Relaxed crystal structures

Mg3Rh (Cmcm), relaxed in r2SCAN:
{"group": "Cmcm", "cell": {"a": 3.172, "b": 11.161, "c": 8.356}, "sites": [["Rh", "4c", 0, 0.7587, 0.25], ["Mg", "4c", 0, 0.4507, 0.25], ["Mg", "8f", 0, 0.1423, 0.0499]]}

Mg3Rh (P4/mmm), relaxed in r2SCAN:
{"group": "P4/mmm", "cell": {"a": 3.19, "c": 7.189}, "sites": [["Rh", "1a", 0, 0, 0], ["Mg", "2h", 0.5, 0.5, 0.1992], ["Mg", "1b", 0, 0, 0.5]]}

Mg3Ru (P4/mmm), relaxed in r2SCAN:
{"group": "P4/mmm", "cell": {"a": 3.312, "c": 6.553}, "sites": [["Ru", "1a", 0, 0, 0], ["Mg", "2h", 0.5, 0.5, 0.2068], ["Mg", "1b", 0, 0, 0.5]]}

Mg3Pd (Cmcm), relaxed in r2SCAN:
{"group": "Cmcm", "cell": {"a": 3.251, "b": 11.273, "c": 8.407}, "sites": [["Pd", "4c", 0, 0.7566, 0.25], ["Mg", "4c", 0, 0.4495, 0.25], ["Mg", "8f", 0, 0.1387, 0.0511]]}

Mg3Rh (C2/m), relaxed in r2SCAN:
{"group": "C2/m", "cell": {"a": 10.73, "b": 3.181, "c": 9.535, "beta": 116.96}, "sites": [["Rh", "4i", 0.3831, 0, 0.8139], ["Mg", "4i", 0.1088, 0, 0.9534], ["Mg", "4i", 0.8856, 0, 0.5926], ["Mg", "4i", 0.3397, 0, 0.2937]]}

Mg3Rh (C2/m), relaxed in r2SCAN:
{"group": "C2/m", "cell": {"a": 10.528, "b": 3.191, "c": 13.748, "beta": 109.35}, "sites": [["Rh", "2a", 0, 0, 0], ["Rh", "4i", 0.0147, 0, 0.2401], ["Mg", "2c", 0, 0, 0.5], ["Mg", "4i", 0.6395, 0, 0.9156], ["Mg", "4i", 0.6466, 0, 0.1492], ["Mg", "4i", 0.6401, 0, 0.6932], ["Mg", "4i", 0.667, 0, 0.3912]]}

Mg3Rh (C2/m), relaxed in r2SCAN:
{"group": "C2/m", "cell": {"a": 9.115, "b": 9.108, "c": 5.657, "beta": 113.82}, "sites": [["Mg", "2a", 0, 0, 0], ["Rh", "2b", 0, 0.5, 0], ["Rh", "4e", 0.25, 0.25, 0], ["Mg", "4i", 0.3346, 0, 0.2839], ["Mg", "4i", 0.8117, 0, 0.3016], ["Mg", "8j", 0.0748, 0.2635, 0.2977]]}

Mg3Rh (P-1), relaxed in r2SCAN:
{"group": "P-1", "cell": {"a": 6.492, "b": 7.253, "c": 5.594, "alpha": 97.48, "beta": 106.69, "gamma": 116.58}, "sites": [["Mg", "1a", 0, 0, 0], ["Rh", "1d", 0.5, 0, 0], ["Rh", "2i", 0.2373, 0.4807, 0.0011], ["Mg", "2i", 0.5115, 0.3437, 0.2904], ["Mg", "2i", 0.9685, 0.3301, 0.2891], ["Mg", "2i", 0.248, 0.8115, 0.3012], ["Mg", "2i", 0.7106, 0.8096, 0.2967]]}

Mg3Rh (P-1), relaxed in PBEsol:
{"group": "P-1", "cell": {"a": 6.471, "b": 7.224, "c": 5.594, "alpha": 97.46, "beta": 106.62, "gamma": 116.57}, "sites": [["Mg", "1a", 0, 0, 0], ["Rh", "1d", 0.5, 0, 0], ["Rh", "2i", 0.2365, 0.4799, 0.001], ["Mg", "2i", 0.5115, 0.3434, 0.2901], ["Mg", "2i", 0.9682, 0.33, 0.2891], ["Mg", "2i", 0.2482, 0.8117, 0.3008], ["Mg", "2i", 0.7099, 0.8093, 0.2958]]}
